Relaxed structures: MgCu2ZrC2

One point defect at a time was put into MgCu2ZrC2: Cu vacancy; Mg-on-Zr antisite. The perfect cell has 24 atoms. Its lattice was held, and the atoms relaxed.

A neutral Mg-on-Zr antisite in MgCu2ZrC2 (P4/mmm), 24-atom cell, relaxed in PBE (GPAW):
{"group": "I4/mmm", "cell": {"a": 9.251, "c": 7.589}, "sites": [["C", "8i", 0, 0.2569, 0], ["C", "8j", 0, 0.2481, 0.5], ["Cu", "16n", 0, 0.2443, 0.2482], ["Mg", "2a", 0, 0, 0], ["Mg", "8h", 0.2486, 0.2486, 0], ["Zr", "2b", 0, 0, 0.5], ["Zr", "4c", 0, 0.5, 0]]}
